Relaxed structures: P63/mmc BN(0001) on R-3m KHoS2(0001)

14 cells of BN(0001) on 6 of KHoS2(0001), with [5-4-10] along [1-100]; the film is strained by +4.6% and +4.6% in the plane and +0.3% along its normal. The learned potential PET-MAD placed the film on the substrate, for up to three pairs of terminations. DFT then relaxed up to 6 Å on each side of the interface, with the rest of the substrate held and the rest of the film rigid, and the same atoms of each slab alone.

The interface (84 B, 18 Ho, 18 K, 84 N and 36 S atoms), relaxed in r2SCAN+rVV10:
240
Lattice="-5.9993 -3.4637 0 5.9993 -10.3911 0 0 0 56" pbc="T T F"
K 1.975 -10.406 7.278
K -0.024 -6.943 7.278
K -2.024 -3.479 7.278
S 1.994 -8.084 9.128
S -0.006 -4.621 9.128
S -2.006 -1.157 9.128
S 0.002 -11.543 9.163
S -1.997 -8.079 9.163
S -3.997 -4.615 9.163
Ho 4.013 -9.231 10.617
Ho 2.013 -5.767 10.617
Ho 0.013 -2.304 10.617
Ho -0.021 -9.248 10.659
Ho -2.02 -5.784 10.659
Ho -4.02 -2.32 10.659
S 2.014 -10.381 12.138
S 0.014 -6.918 12.138
S 3.984 -6.935 12.139
S -1.986 -3.454 12.138
S 1.985 -3.471 12.139
S -0.015 -0.007 12.139
K 0 -11.546 14.273
K -2 -8.082 14.273
K 2 -8.082 14.273
K -4 -4.618 14.273
K 0 -4.618 14.273
K -2 -1.155 14.273
S 0 -9.237 16.434
S 4 -9.237 16.434
S -2 -5.773 16.434
S 2 -5.773 16.434
S -4 -2.309 16.434
S 0 -2.309 16.434
Ho 2 -10.391 17.909
Ho 0 -6.927 17.909
Ho 4 -6.927 17.909
Ho -2 -3.464 17.909
Ho 2 -3.464 17.909
Ho 0 0 17.909
S 0 -11.546 19.384
S -2 -8.082 19.384
S 2 -8.082 19.384
S -4 -4.618 19.384
S 0 -4.618 19.384
S -2 -1.155 19.384
K 0 -9.237 21.545
K 4 -9.237 21.545
K -2 -5.773 21.545
K 2 -5.773 21.545
K -4 -2.309 21.545
K 0 -2.309 21.545
S -1.99 -10.386 23.724
S 1.987 -10.4 23.727
S -3.989 -6.922 23.724
S -0.013 -6.936 23.728
S -5.989 -3.459 23.724
S -2.013 -3.472 23.728
Ho -0.022 -11.56 25.221
Ho -2.022 -8.096 25.221
Ho 2.018 -8.073 25.192
Ho -4.021 -4.631 25.222
Ho 0.018 -4.609 25.193
Ho -1.982 -1.145 25.193
S -0.001 -9.241 26.696
S 3.999 -9.238 26.679
S -2 -5.774 26.699
S 2 -5.775 26.678
S -4 -2.31 26.698
S 0.001 -2.31 26.678
K 2.012 -10.383 28.529
K 0.013 -6.928 28.521
K -1.985 -3.454 28.526
N -0.082 -13.372 31.767
B -0.368 -11.89 31.757
B 2.202 -11.391 31.773
N 0.775 -10.893 31.755
B 4.778 -10.893 31.756
N 3.344 -10.401 31.753
B -2.082 -9.908 31.768
B 0.49 -9.408 31.769
N -0.937 -8.917 31.771
B 3.069 -8.912 31.762
N 1.636 -8.419 31.755
N 4.208 -7.926 31.776
B -1.226 -7.433 31.779
N -2.65 -6.938 31.777
B 1.354 -6.932 31.762
N -0.08 -6.438 31.757
N 2.491 -5.946 31.775
B -2.938 -5.455 31.766
N -4.362 -4.958 31.772
B -0.362 -4.949 31.766
N -1.795 -4.457 31.758
B 2.206 -4.463 31.762
N 0.778 -3.963 31.77
B -4.657 -3.478 31.758
B -2.08 -2.971 31.778
N -3.511 -2.485 31.766
B 0.493 -2.48 31.76
N -0.937 -1.987 31.765
B -0.053 -13.38 35.068
N -0.346 -11.897 35.065
N 2.225 -11.401 35.068
B 0.796 -10.907 35.065
N 4.804 -10.908 35.069
B 3.373 -10.415 35.069
N -2.056 -9.917 35.071
N 0.51 -9.423 35.063
B -0.916 -8.925 35.071
N 3.081 -8.93 35.065
B 1.653 -8.433 35.064
B 4.225 -7.939 35.069
N -1.195 -7.44 35.07
B -2.622 -6.944 35.066
N 1.372 -6.947 35.064
B -0.054 -6.45 35.068
B 2.516 -5.958 35.065
N -2.903 -5.46 35.067
B -4.332 -4.966 35.073
N -0.335 -4.965 35.07
B -1.762 -4.469 35.063
N 2.238 -4.472 35.066
B 0.81 -3.979 35.074
N -4.623 -3.482 35.073
N -2.05 -2.985 35.066
B -3.48 -2.493 35.069
N 0.526 -2.494 35.071
B -0.903 -2 35.066
N -0.062 -13.373 38.315
B -0.348 -11.888 38.315
B 2.223 -11.393 38.315
N 0.795 -10.898 38.315
B 4.795 -10.898 38.315
N 3.366 -10.404 38.315
B -2.062 -9.909 38.315
B 0.509 -9.414 38.315
N -0.919 -8.919 38.315
B 3.08 -8.919 38.315
N 1.652 -8.424 38.315
N 4.223 -7.929 38.315
B -1.205 -7.435 38.315
N -2.633 -6.94 38.315
B 1.366 -6.94 38.315
N -0.062 -6.445 38.315
N 2.509 -5.95 38.315
B -2.919 -5.455 38.315
N -4.347 -4.961 38.315
B -0.348 -4.961 38.315
N -1.776 -4.466 38.315
B 2.223 -4.466 38.315
N 0.795 -3.971 38.315
B -4.633 -3.476 38.315
B -2.062 -2.981 38.315
N -3.49 -2.486 38.315
B 0.509 -2.486 38.315
N -0.919 -1.992 38.315
B -0.062 -13.373 41.562
N -0.348 -11.888 41.562
N 2.223 -11.393 41.562
B 0.795 -10.898 41.562
N 4.795 -10.898 41.562
B 3.366 -10.404 41.562
N -2.062 -9.909 41.562
N 0.509 -9.414 41.562
B -0.919 -8.919 41.562
N 3.08 -8.919 41.562
B 1.652 -8.424 41.562
B 4.223 -7.929 41.562
N -1.205 -7.435 41.562
B -2.633 -6.94 41.562
N 1.366 -6.94 41.562
B -0.062 -6.445 41.562
B 2.509 -5.95 41.562
N -2.919 -5.455 41.562
B -4.347 -4.961 41.562
N -0.348 -4.961 41.562
B -1.776 -4.466 41.562
N 2.223 -4.466 41.562
B 0.795 -3.971 41.562
N -4.633 -3.476 41.562
N -2.062 -2.981 41.562
B -3.49 -2.486 41.562
N 0.509 -2.486 41.562
B -0.919 -1.992 41.562
N -0.067 -13.378 45.004
B -0.352 -11.894 45.004
B 2.219 -11.399 45.004
N 0.79 -10.903 45.004
B 4.79 -10.904 45.004
N 3.361 -10.409 45.004
B -2.066 -9.914 45.004
B 0.505 -9.42 45.004
N -0.924 -8.924 45.004
B 3.076 -8.925 45.004
N 1.647 -8.429 45.004
N 4.218 -7.935 45.004
B -1.209 -7.44 45.004
N -2.638 -6.945 45.004
B 1.362 -6.945 45.004
N -0.067 -6.45 45.004
N 2.504 -5.955 45.004
B -2.923 -5.461 45.004
N -4.353 -4.966 45.004
B -0.352 -4.966 45.004
N -1.781 -4.471 45.004
B 2.219 -4.471 45.004
N 0.79 -3.976 45.004
B -4.638 -3.482 45.004
B -2.066 -2.987 45.004
N -3.495 -2.492 45.004
B 0.505 -2.492 45.004
N -0.924 -1.997 45.004
B -0.047 -13.368 48.413
N -0.333 -11.884 48.415
N 2.238 -11.389 48.415
B 0.81 -10.894 48.413
N 4.809 -10.894 48.415
B 3.381 -10.399 48.413
N -2.047 -9.905 48.415
N 0.524 -9.41 48.415
B -0.904 -8.915 48.413
N 3.095 -8.915 48.415
B 1.667 -8.42 48.413
B 4.238 -7.925 48.413
N -1.19 -7.431 48.415
B -2.618 -6.936 48.413
N 1.381 -6.936 48.415
B -0.047 -6.441 48.413
B 2.524 -5.946 48.413
N -2.904 -5.451 48.415
B -4.332 -4.956 48.413
N -0.333 -4.957 48.415
B -1.761 -4.461 48.413
N 2.238 -4.462 48.415
B 0.81 -3.967 48.413
N -4.618 -3.472 48.415
N -2.047 -2.977 48.415
B -3.475 -2.482 48.413
N 0.524 -2.482 48.415
B -0.904 -1.987 48.413

The strained slab of P63/mmc BN(0001) alone (84 B and 84 N atoms), relaxed in r2SCAN+rVV10:
168
Lattice="-5.9993 -3.4637 0 5.9993 -10.3911 0 0 0 30.24" pbc="T T F"
N -0.046 -13.418 6.957
B -0.336 -11.933 6.961
B 2.238 -11.437 6.961
N 0.808 -10.945 6.959
B 4.81 -10.941 6.961
N 3.381 -10.449 6.959
B -2.046 -9.951 6.96
B 0.521 -9.46 6.96
N -0.905 -8.96 6.957
B 3.095 -8.965 6.96
N 1.666 -8.473 6.957
N 4.235 -7.973 6.958
B -1.196 -7.476 6.96
N -2.625 -6.983 6.958
B 1.378 -6.988 6.96
N -0.049 -6.492 6.958
N 2.523 -6 6.959
B -2.907 -5.498 6.96
N -4.335 -5.005 6.958
B -0.336 -5.007 6.96
N -1.764 -4.51 6.958
B 2.237 -4.516 6.96
N 0.809 -4.02 6.957
B -4.616 -3.519 6.96
B -2.046 -3.025 6.961
N -3.473 -2.53 6.958
B 0.524 -2.534 6.96
N -0.904 -2.035 6.958
B -0.061 -13.422 10.227
N -0.35 -11.938 10.226
N 2.222 -11.447 10.226
B 0.794 -10.95 10.227
N 4.795 -10.946 10.226
B 3.365 -10.457 10.228
N -2.066 -9.961 10.227
N 0.51 -9.465 10.227
B -0.92 -8.975 10.227
N 3.079 -8.973 10.227
B 1.651 -8.475 10.227
B 4.22 -7.982 10.228
N -1.203 -7.49 10.226
B -2.631 -6.992 10.227
N 1.362 -6.991 10.226
B -0.066 -6.494 10.227
B 2.506 -6.003 10.227
N -2.922 -5.509 10.226
B -4.349 -5.01 10.226
N -0.349 -5.008 10.227
B -1.779 -4.52 10.227
N 2.225 -4.517 10.227
B 0.797 -4.022 10.227
N -4.632 -3.525 10.227
N -2.057 -3.034 10.226
B -3.486 -2.539 10.227
N 0.509 -2.538 10.226
B -0.918 -2.04 10.228
N -0.064 -13.406 13.502
B -0.35 -11.921 13.502
B 2.221 -11.427 13.502
N 0.793 -10.932 13.502
B 4.793 -10.932 13.502
N 3.364 -10.437 13.502
B -2.064 -9.942 13.502
B 0.507 -9.447 13.502
N -0.921 -8.953 13.502
B 3.079 -8.953 13.502
N 1.65 -8.458 13.502
N 4.221 -7.963 13.502
B -1.207 -7.468 13.502
N -2.635 -6.973 13.502
B 1.364 -6.973 13.502
N -0.064 -6.479 13.502
N 2.507 -5.984 13.502
B -2.921 -5.489 13.502
N -4.349 -4.994 13.502
B -0.35 -4.994 13.502
N -1.778 -4.499 13.502
B 2.221 -4.499 13.502
N 0.793 -4.005 13.502
B -4.635 -3.51 13.502
B -2.064 -3.015 13.502
N -3.492 -2.52 13.502
B 0.507 -2.52 13.502
N -0.921 -2.025 13.502
B -0.064 -13.406 16.748
N -0.35 -11.921 16.748
N 2.221 -11.427 16.748
B 0.793 -10.932 16.748
N 4.793 -10.932 16.748
B 3.364 -10.437 16.748
N -2.064 -9.942 16.748
N 0.507 -9.447 16.748
B -0.921 -8.953 16.748
N 3.079 -8.953 16.748
B 1.65 -8.458 16.748
B 4.221 -7.963 16.748
N -1.207 -7.468 16.748
B -2.635 -6.973 16.748
N 1.364 -6.973 16.748
B -0.064 -6.479 16.748
B 2.507 -5.984 16.748
N -2.921 -5.489 16.748
B -4.349 -4.994 16.748
N -0.35 -4.994 16.748
B -1.778 -4.499 16.748
N 2.221 -4.499 16.748
B 0.793 -4.005 16.748
N -4.635 -3.51 16.748
N -2.064 -3.015 16.748
B -3.492 -2.52 16.748
N 0.507 -2.52 16.748
B -0.921 -2.025 16.748
N -0.069 -13.411 20.191
B -0.354 -11.927 20.19
B 2.217 -11.432 20.19
N 0.788 -10.937 20.191
B 4.788 -10.938 20.19
N 3.359 -10.442 20.191
B -2.068 -9.948 20.19
B 0.503 -9.453 20.19
N -0.926 -8.958 20.191
B 3.074 -8.958 20.19
N 1.645 -8.463 20.191
N 4.216 -7.968 20.191
B -1.211 -7.474 20.19
N -2.64 -6.979 20.191
B 1.36 -6.979 20.19
N -0.069 -6.484 20.191
N 2.502 -5.989 20.191
B -2.925 -5.495 20.19
N -4.354 -4.999 20.191
B -0.354 -5 20.19
N -1.783 -4.504 20.191
B 2.217 -4.505 20.19
N 0.788 -4.01 20.191
B -4.639 -3.515 20.19
B -2.068 -3.021 20.19
N -3.497 -2.525 20.191
B 0.503 -2.526 20.19
N -0.926 -2.03 20.191
B -0.049 -13.402 23.599
N -0.335 -11.917 23.601
N 2.236 -11.423 23.601
B 0.808 -10.928 23.599
N 4.807 -10.928 23.601
B 3.379 -10.433 23.599
N -2.049 -9.938 23.601
N 0.522 -9.443 23.601
B -0.906 -8.948 23.599
N 3.093 -8.948 23.601
B 1.665 -8.454 23.599
B 4.236 -7.959 23.599
N -1.192 -7.464 23.601
B -2.62 -6.969 23.599
N 1.379 -6.969 23.601
B -0.049 -6.474 23.599
B 2.522 -5.979 23.599
N -2.906 -5.485 23.601
B -4.334 -4.99 23.599
N -0.335 -4.99 23.601
B -1.763 -4.495 23.599
N 2.236 -4.495 23.601
B 0.808 -4 23.599
N -4.62 -3.505 23.601
N -2.049 -3.011 23.601
B -3.477 -2.516 23.599
N 0.522 -2.516 23.601
B -0.906 -2.021 23.599
